Relaxed structures from a DFT study of W at the coincidence interface of Mo(001) with TiN(001)

They can include metastable forms and reference structures, such as a clean host or a free molecule. Learned potentials proposed many of the starting structures, and made any amorphous part.

A slab (Mo74N36Ti36W), relaxed in r2SCAN with the first 26 atoms held:
147
Lattice="6.3013 6.3013 0 -6.3013 6.3013 0 0 0 35.49" pbc="T T F"
Ti 0.128 2.231 12.841
N -2.032 6.373 12.768
Ti 2.118 4.221 12.874
Ti 0.077 6.375 12.884
Ti -2.03 8.482 12.884
Ti 2.101 8.51 12.869
Ti 0.106 10.506 12.869
Ti -2.035 4.213 12.968
N -4.114 4.291 12.956
N 0.045 4.298 12.969
N 4.235 4.281 12.975
N 2.178 6.338 12.975
Ti -4.191 6.37 12.968
Ti 4.269 6.372 12.971
N 0.043 8.448 12.971
N -4.107 8.45 12.969
N 0.029 0.049 13.082
N -2.054 2.132 13.082
Mo -3.588 4.816 15.112
Mo -0.289 4.812 15.117
Mo 2.977 5.08 15.126
Mo -3.592 8.115 15.117
Mo -0.277 8.128 15.126
Mo -0.518 1.585 15.201
Mo 3.044 7.966 15.172
Mo -0.438 11.449 15.172
W 0.043 2.147 4.808
Ti 0.048 0.059 6.531
Ti -2.045 2.153 6.531
Ti 0.051 4.262 6.54
N 0.057 6.357 6.486
Ti -4.144 8.456 6.54
N -2.049 8.463 6.486
N 2.16 8.458 6.502
N 0.052 10.565 6.502
N -2.075 4.29 6.555
N 2.188 4.292 6.567
N -4.115 6.33 6.554
N 4.225 6.329 6.567
N 0.055 2.159 6.724
Ti -4.15 4.256 6.684
Ti -2.039 6.367 6.662
Ti 2.149 6.363 6.686
Ti 0.055 8.46 6.677
Ti -2.043 10.554 6.686
N -2.049 6.356 8.648
N -2.053 2.16 8.675
Ti 0.05 2.154 8.658
Ti -2.03 4.24 8.674
Ti 2.134 4.238 8.694
N -4.139 4.266 8.678
N 0.053 4.267 8.66
N 4.254 4.264 8.68
N -6.246 6.353 8.675
Ti -4.166 6.376 8.674
Ti 0.059 6.36 8.68
N 2.16 6.358 8.68
Ti 4.274 6.378 8.696
N -4.139 8.459 8.66
Ti -2.046 8.464 8.68
N 0.059 8.464 8.665
Ti 2.163 8.465 8.701
Ti 0.059 10.568 8.7
N 0.057 2.161 10.787
N -2.044 4.248 10.829
Ti -4.12 4.285 10.781
Ti 0.035 4.273 10.82
N 2.156 4.26 10.806
Ti 4.254 4.295 10.803
N -4.157 6.362 10.829
Ti -2.055 6.35 10.795
N 0.065 6.356 10.809
Ti 2.191 6.358 10.802
Ti -4.132 8.441 10.819
Ti 0.044 8.45 10.753
N -2.049 8.471 10.809
N 2.165 8.463 10.811
N 0.058 10.57 10.811
Ti 0.037 0.068 10.879
Ti -2.037 2.141 10.879
N 4.264 6.368 10.853
Mo 1.239 3.345 16.617
Mo -1.916 6.489 16.564
Mo 1.222 6.497 16.614
Mo -1.909 9.626 16.61
Mo 1.23 9.636 16.625
Mo -1.912 3.363 16.653
Mo -5.042 6.494 16.652
Mo 4.38 6.484 16.803
Mo -3.484 4.922 18.234
Mo -0.342 4.929 18.23
Mo 2.799 4.905 18.232
Mo -3.478 8.065 18.232
Mo -0.346 8.059 18.227
Mo 2.791 8.076 18.248
Mo -0.328 1.777 18.258
Mo -0.33 11.198 18.251
Mo -1.915 3.349 19.804
Mo 1.236 3.341 19.794
Mo -5.058 6.49 19.8
Mo -1.916 6.492 19.77
Mo 1.227 6.489 19.797
Mo -1.919 9.634 19.788
Mo 1.234 9.641 19.807
Mo 4.386 6.49 19.853
Mo -0.34 1.766 21.393
Mo -3.491 4.915 21.383
Mo -0.341 4.917 21.38
Mo 2.807 4.913 21.384
Mo -3.49 8.066 21.384
Mo -0.345 8.064 21.376
Mo 2.81 8.067 21.385
Mo -0.34 11.214 21.391
Mo 1.233 3.342 22.943
Mo -5.069 6.488 22.945
Mo -1.919 3.338 22.96
Mo -1.916 6.489 22.951
Mo 1.235 6.493 22.978
Mo 4.384 6.489 22.976
Mo -1.917 9.641 22.955
Mo 1.233 9.638 22.98
Mo -0.363 1.765 24.529
Mo -3.489 4.899 24.529
Mo -0.347 4.932 24.528
Mo 2.809 4.928 24.526
Mo -3.469 8.063 24.529
Mo -0.333 8.064 24.511
Mo 2.797 8.065 24.513
Mo -0.345 11.2 24.528
Mo -1.939 3.33 26.143
Mo 1.234 3.35 26.066
Mo -5.068 6.478 26.066
Mo -1.898 6.499 26.14
Mo 4.361 6.499 26.144
Mo -1.896 9.63 26.138
Mo 1.232 6.507 26.177
Mo 1.233 9.622 26.179
Mo -0.473 8.064 27.527
Mo 2.926 8.065 27.525
Mo -0.253 1.767 27.65
Mo -0.276 4.824 27.594
Mo 2.737 4.812 27.595
Mo -3.56 5.008 27.596
Mo -3.579 8.063 27.648
Mo -0.274 11.312 27.596
Mo 1.23 3.356 28.992
Mo -5.067 6.475 28.991

A slab (Mo73N36Ti36W), relaxed in r2SCAN with the first 26 atoms held:
146
Lattice="6.3013 6.3013 0 -6.3013 6.3013 0 0 0 35.49" pbc="T T F"
Ti 0.128 2.231 12.841
N -2.032 6.373 12.768
Ti 2.118 4.221 12.874
Ti 0.077 6.375 12.884
Ti -2.03 8.482 12.884
Ti 2.101 8.51 12.869
Ti 0.106 10.506 12.869
Ti -2.035 4.213 12.968
N -4.114 4.291 12.956
N 0.045 4.298 12.969
N 4.235 4.281 12.975
N 2.178 6.338 12.975
Ti -4.191 6.37 12.968
Ti 4.269 6.372 12.971
N 0.043 8.448 12.971
N -4.107 8.45 12.969
N 0.029 0.049 13.082
N -2.054 2.132 13.082
Mo -3.588 4.816 15.112
Mo -0.289 4.812 15.117
Mo 2.977 5.08 15.126
Mo -3.592 8.115 15.117
Mo -0.277 8.128 15.126
Mo -0.518 1.585 15.201
Mo 3.044 7.966 15.172
Mo -0.438 11.449 15.172
N 0.052 2.156 6.526
N -2.043 4.259 6.495
N 2.16 4.264 6.509
N -4.146 6.362 6.495
N 0.057 6.361 6.499
N 4.258 6.361 6.512
N -2.044 8.463 6.499
N 2.162 8.458 6.517
N 0.053 10.567 6.517
Ti 0.056 0.059 6.685
Ti -2.045 2.161 6.684
Ti 2.158 2.158 6.675
Ti -4.143 4.262 6.677
Ti 0.055 4.262 6.675
Ti 4.256 4.261 6.679
Ti -2.044 6.36 6.652
Ti 2.158 6.36 6.679
Ti 0.056 8.46 6.673
N -2.045 6.36 8.646
N 0.056 0.06 8.691
N -2.043 2.16 8.691
Ti 0.06 2.164 8.717
N -4.142 4.264 8.68
Ti -2.045 4.257 8.668
N 0.053 4.262 8.674
Ti 2.15 4.254 8.69
N 4.258 4.261 8.679
Ti -4.149 6.361 8.668
Ti 0.061 6.362 8.676
N 2.158 6.362 8.679
Ti 4.259 6.363 8.692
N -4.143 8.458 8.674
Ti -2.043 8.465 8.676
N 0.055 8.46 8.669
Ti 2.152 8.468 8.702
Ti 0.063 10.556 8.701
Ti 0.039 0.058 10.83
Ti -2.046 2.143 10.833
N 0.057 2.161 10.809
N -2.043 4.249 10.832
Ti -4.12 4.285 10.791
Ti 0.038 4.279 10.782
N 2.155 4.259 10.808
Ti 4.254 4.294 10.809
Ti -2.057 6.348 10.798
N -4.156 6.362 10.831
N 0.064 6.363 10.81
Ti 2.19 6.358 10.807
Ti -4.126 8.443 10.782
N -2.042 8.47 10.811
Ti 0.046 8.452 10.769
N 2.159 8.463 10.813
N 0.058 10.563 10.813
N 4.263 6.367 10.853
Mo 1.241 3.347 16.614
Mo -1.914 6.491 16.564
Mo 1.223 6.498 16.614
Mo -1.908 9.628 16.611
Mo 1.231 9.637 16.625
Mo -1.91 3.366 16.653
Mo -5.04 6.496 16.652
Mo 4.382 6.487 16.807
Mo -3.482 4.924 18.234
Mo -0.339 4.93 18.229
Mo 2.8 4.906 18.233
Mo -3.477 8.068 18.231
Mo -0.345 8.061 18.227
Mo 2.793 8.078 18.247
Mo -0.327 1.779 18.258
Mo -0.329 11.201 18.25
Mo 1.237 3.344 19.793
Mo -1.913 3.352 19.804
Mo -5.057 6.492 19.8
Mo -1.915 6.495 19.769
Mo 1.229 6.491 19.797
Mo -1.917 9.636 19.788
Mo 1.235 9.643 19.806
Mo 4.388 6.492 19.854
Mo -0.339 1.768 21.393
Mo -3.489 4.918 21.382
Mo -0.339 4.919 21.38
Mo 2.809 4.916 21.384
Mo -3.489 8.068 21.384
Mo -0.344 8.067 21.375
Mo 2.811 8.069 21.384
Mo -0.339 11.217 21.391
Mo 1.235 3.345 22.942
Mo -5.066 6.491 22.945
Mo -1.916 3.342 22.96
Mo -1.915 6.492 22.951
Mo 1.235 6.496 22.977
Mo 4.385 6.492 22.976
Mo -1.915 9.643 22.954
Mo 1.235 9.64 22.98
Mo -0.36 1.77 24.527
Mo -3.488 4.902 24.529
Mo -0.345 4.935 24.527
Mo 2.809 4.929 24.524
Mo -3.467 8.066 24.528
Mo -0.331 8.068 24.511
Mo 2.8 8.068 24.512
Mo -0.343 11.203 24.527
Mo -1.938 3.333 26.145
Mo 1.235 3.354 26.067
Mo -5.066 6.481 26.067
Mo -1.896 6.503 26.139
W 4.366 6.5 26.138
Mo -1.893 9.634 26.14
Mo 1.236 6.512 26.178
Mo 1.236 9.626 26.179
Mo -0.474 8.061 27.527
Mo 2.918 8.081 27.534
Mo -0.253 1.766 27.649
Mo -0.272 4.826 27.596
Mo 2.742 4.819 27.596
Mo -3.557 5.018 27.595
Mo -3.579 8.071 27.649
Mo -0.275 11.32 27.603
Mo 1.23 3.36 28.995
Mo -5.064 6.484 28.995

A slab (Mo74N36Ti36W), relaxed in r2SCAN with the first 26 atoms held:
147
Lattice="6.3013 6.3013 0 -6.3013 6.3013 0 0 0 35.49" pbc="T T F"
Ti 0.128 2.231 12.841
N -2.032 6.373 12.768
Ti 2.118 4.221 12.874
Ti 0.077 6.375 12.884
Ti -2.03 8.482 12.884
Ti 2.101 8.51 12.869
Ti 0.106 10.506 12.869
Ti -2.035 4.213 12.968
N -4.114 4.291 12.956
N 0.045 4.298 12.969
N 4.235 4.281 12.975
N 2.178 6.338 12.975
Ti -4.191 6.37 12.968
Ti 4.269 6.372 12.971
N 0.043 8.448 12.971
N -4.107 8.45 12.969
N 0.029 0.049 13.082
N -2.054 2.132 13.082
Mo -3.588 4.816 15.112
Mo -0.289 4.812 15.117
Mo 2.977 5.08 15.126
Mo -3.592 8.115 15.117
Mo -0.277 8.128 15.126
Mo -0.518 1.585 15.201
Mo 3.044 7.966 15.172
Mo -0.438 11.449 15.172
N 0.052 2.156 6.526
N -2.043 4.259 6.495
N 2.161 4.264 6.509
N -4.146 6.362 6.495
N 0.057 6.362 6.499
N 4.258 6.362 6.512
N -2.044 8.463 6.498
N 2.162 8.458 6.517
N 0.053 10.567 6.517
Ti 0.056 0.06 6.684
Ti -2.044 2.161 6.684
Ti 2.158 2.158 6.675
Ti -4.143 4.263 6.677
Ti 0.055 4.263 6.675
Ti 4.256 4.261 6.678
Ti -2.044 6.361 6.652
Ti 2.158 6.36 6.679
Ti 0.056 8.46 6.673
N -2.045 6.361 8.646
N 0.056 0.061 8.691
N -2.043 2.16 8.691
Ti 0.06 2.164 8.718
N 2.158 2.157 8.674
N -4.142 4.264 8.68
Ti -2.045 4.257 8.668
N 0.053 4.263 8.674
Ti 2.15 4.254 8.69
N 4.259 4.261 8.679
Ti -4.149 6.361 8.668
Ti 0.061 6.362 8.676
N 2.158 6.363 8.679
Ti 4.259 6.363 8.691
Ti -2.043 8.465 8.676
N 0.055 8.46 8.669
Ti 2.152 8.468 8.702
Ti 0.063 10.557 8.701
Ti 0.04 0.058 10.831
Ti -2.046 2.144 10.833
N 0.057 2.162 10.809
N -2.043 4.249 10.832
Ti -4.121 4.285 10.79
Ti 0.038 4.279 10.781
N 2.156 4.259 10.807
Ti 4.254 4.294 10.809
Ti -2.057 6.348 10.799
N -4.156 6.362 10.831
N 0.064 6.363 10.81
Ti 2.19 6.358 10.807
Ti -4.126 8.443 10.781
N -2.042 8.47 10.81
Ti 0.047 8.452 10.769
N 2.159 8.463 10.813
N 0.058 10.563 10.813
N 4.263 6.367 10.853
Mo 1.242 3.346 16.613
Mo -1.909 3.366 16.647
Mo -1.915 6.491 16.563
Mo 1.223 6.498 16.608
Mo -1.907 9.627 16.605
Mo 1.232 9.637 16.623
Mo -5.041 6.496 16.651
Mo 4.383 6.487 16.805
Mo -3.482 4.924 18.234
Mo -0.338 4.93 18.231
Mo 2.801 4.906 18.235
Mo -3.475 8.067 18.231
Mo -0.344 8.061 18.229
Mo -0.328 11.201 18.25
Mo -0.325 1.778 18.257
Mo 2.796 8.078 18.25
Mo 1.239 3.343 19.794
Mo -1.913 3.351 19.795
Mo -5.055 6.491 19.8
Mo -1.911 6.494 19.767
Mo 1.231 6.49 19.786
Mo -1.915 9.636 19.781
Mo 1.237 9.642 19.803
Mo 4.388 6.492 19.854
Mo -0.337 1.769 21.396
Mo -3.485 4.916 21.382
Mo -0.338 4.918 21.386
Mo 2.812 4.913 21.39
Mo -3.486 8.067 21.386
Mo -0.341 8.067 21.38
Mo 2.813 8.069 21.391
Mo -0.338 11.216 21.39
Mo -1.909 3.34 22.94
Mo -5.065 6.491 22.948
Mo 1.239 6.493 22.945
Mo -1.918 9.643 22.935
Mo 1.238 3.342 22.953
Mo -1.913 6.491 22.95
Mo 4.388 6.492 22.977
Mo 1.238 9.642 22.974
Mo -0.352 1.767 24.535
Mo -3.484 4.907 24.525
Mo -0.354 4.919 24.534
Mo 2.826 4.915 24.533
Mo -3.47 8.066 24.535
Mo -0.344 8.077 24.525
Mo 2.816 8.077 24.526
Mo -0.341 11.206 24.526
Mo -1.927 3.343 26.13
Mo 1.238 3.339 26.091
Mo -5.064 6.48 26.065
Mo -1.915 6.493 26.139
Mo 1.238 6.504 26.062
Mo 4.39 6.492 26.148
Mo -1.901 9.642 26.129
Mo 1.237 9.641 26.162
Mo -3.497 4.96 27.584
Mo -0.334 8.036 27.593
Mo 2.792 8.025 27.593
Mo -0.316 11.268 27.584
Mo -0.276 1.777 27.668
Mo -0.286 4.907 27.662
Mo 2.757 4.901 27.666
Mo -3.547 8.071 27.664
Mo -5.06 6.523 28.948
W 1.231 6.456 28.933
Mo 1.237 3.352 29.012

A slab (Mo74N36Ti36W, net moment 0.7 μB), relaxed in r2SCAN with the first 26 atoms held:
147
Lattice="6.3013 6.3013 0 -6.3013 6.3013 0 0 0 35.49" pbc="T T F"
Ti 0.128 2.231 12.841
N -2.032 6.373 12.768
Ti 2.118 4.221 12.874
Ti 0.077 6.375 12.884
Ti -2.03 8.482 12.884
Ti 2.101 8.51 12.869
Ti 0.106 10.506 12.869
Ti -2.035 4.213 12.968
N -4.114 4.291 12.956
N 0.045 4.298 12.969
N 4.235 4.281 12.975
N 2.178 6.338 12.975
Ti -4.191 6.37 12.968
Ti 4.269 6.372 12.971
N 0.043 8.448 12.971
N -4.107 8.45 12.969
N 0.029 0.049 13.082
N -2.054 2.132 13.082
Mo -3.588 4.816 15.112
Mo -0.289 4.812 15.117
Mo 2.977 5.08 15.126
Mo -3.592 8.115 15.117
Mo -0.277 8.128 15.126
Mo -0.518 1.585 15.201
Mo 3.044 7.966 15.172
Mo -0.438 11.449 15.172
W 0.04 2.143 4.784
Ti -2.067 2.153 6.549
N -2.068 4.284 6.546
Ti -6.253 6.337 6.549
N -4.121 6.337 6.546
N 0.058 6.36 6.488
N -2.045 8.463 6.487
N 2.157 8.458 6.504
N 0.053 10.562 6.504
Ti 0.052 4.285 6.557
N 2.183 4.287 6.558
N 4.231 6.335 6.559
Ti -4.122 8.457 6.557
N 0.056 2.16 6.693
Ti -4.146 4.259 6.684
Ti 4.256 4.255 6.686
Ti -2.042 6.364 6.663
Ti 2.152 6.36 6.687
Ti 0.055 8.46 6.677
Ti 0.05 2.155 8.636
N -2.049 6.356 8.649
N -2.052 2.16 8.676
Ti -2.031 4.241 8.678
Ti 2.135 4.239 8.698
N -4.14 4.266 8.679
N 0.054 4.266 8.661
N 4.254 4.264 8.68
N -6.245 6.354 8.677
Ti -4.165 6.375 8.678
Ti 0.058 6.361 8.681
N 2.16 6.359 8.681
Ti 4.273 6.377 8.7
N -4.139 8.459 8.661
Ti -2.045 8.464 8.681
N 0.059 8.464 8.667
Ti 2.161 8.466 8.703
Ti 0.06 10.566 8.702
N 0.057 2.161 10.784
N -2.044 4.248 10.831
Ti -4.12 4.285 10.782
Ti 0.036 4.27 10.816
N 2.156 4.26 10.808
Ti 4.254 4.295 10.804
Ti -2.056 6.35 10.796
N -4.156 6.362 10.831
N 0.065 6.357 10.809
Ti 2.191 6.358 10.803
Ti -4.135 8.441 10.814
N -2.049 8.471 10.81
Ti 0.044 8.45 10.755
N 2.165 8.463 10.811
N 0.058 10.57 10.811
Ti 0.037 0.069 10.875
Ti -2.035 2.141 10.875
N 4.263 6.368 10.854
Mo 1.241 3.346 16.616
Mo -1.915 6.49 16.564
Mo 1.223 6.498 16.613
Mo -1.907 9.627 16.61
Mo 1.231 9.637 16.624
Mo -1.911 3.364 16.653
Mo -5.041 6.495 16.652
Mo 4.381 6.485 16.803
Mo -3.482 4.924 18.234
Mo -0.339 4.931 18.23
Mo 2.8 4.906 18.232
Mo -3.476 8.066 18.231
Mo -0.344 8.06 18.227
Mo 2.793 8.078 18.248
Mo -0.326 1.778 18.258
Mo -0.328 11.2 18.251
Mo 1.238 3.343 19.793
Mo -1.912 3.351 19.804
Mo -5.056 6.492 19.8
Mo -1.914 6.494 19.77
Mo 1.23 6.49 19.797
Mo -1.916 9.636 19.788
Mo 1.236 9.643 19.807
Mo 4.389 6.492 19.853
Mo -0.337 1.769 21.392
Mo -3.487 4.918 21.382
Mo -0.338 4.919 21.38
Mo 2.811 4.915 21.384
Mo -3.487 8.068 21.383
Mo -0.342 8.067 21.375
Mo 2.813 8.069 21.384
Mo -0.336 11.217 21.39
Mo 1.237 3.344 22.942
Mo -5.065 6.491 22.944
Mo -1.913 6.492 22.95
Mo -1.915 3.341 22.96
Mo 1.238 6.496 22.977
Mo 4.387 6.492 22.975
Mo -1.913 9.644 22.954
Mo 1.237 9.64 22.979
Mo -0.359 1.768 24.528
Mo -3.485 4.902 24.528
Mo -0.342 4.935 24.527
Mo 2.813 4.931 24.524
Mo -3.465 8.066 24.528
Mo -0.329 8.067 24.51
Mo 2.801 8.069 24.512
Mo -0.34 11.203 24.527
Mo -1.935 3.333 26.143
Mo 1.238 3.353 26.065
Mo -5.064 6.481 26.065
Mo -1.894 6.502 26.139
Mo 4.365 6.502 26.143
Mo -1.891 9.633 26.137
Mo 1.236 6.51 26.176
Mo 1.238 9.626 26.178
Mo -0.468 8.067 27.526
Mo 2.93 8.068 27.524
Mo -0.248 1.771 27.649
Mo -0.271 4.828 27.593
Mo 2.742 4.815 27.594
Mo -3.556 5.012 27.594
Mo -3.574 8.067 27.647
Mo -0.27 11.316 27.595
Mo 1.235 3.358 28.992
Mo -5.064 6.479 28.99
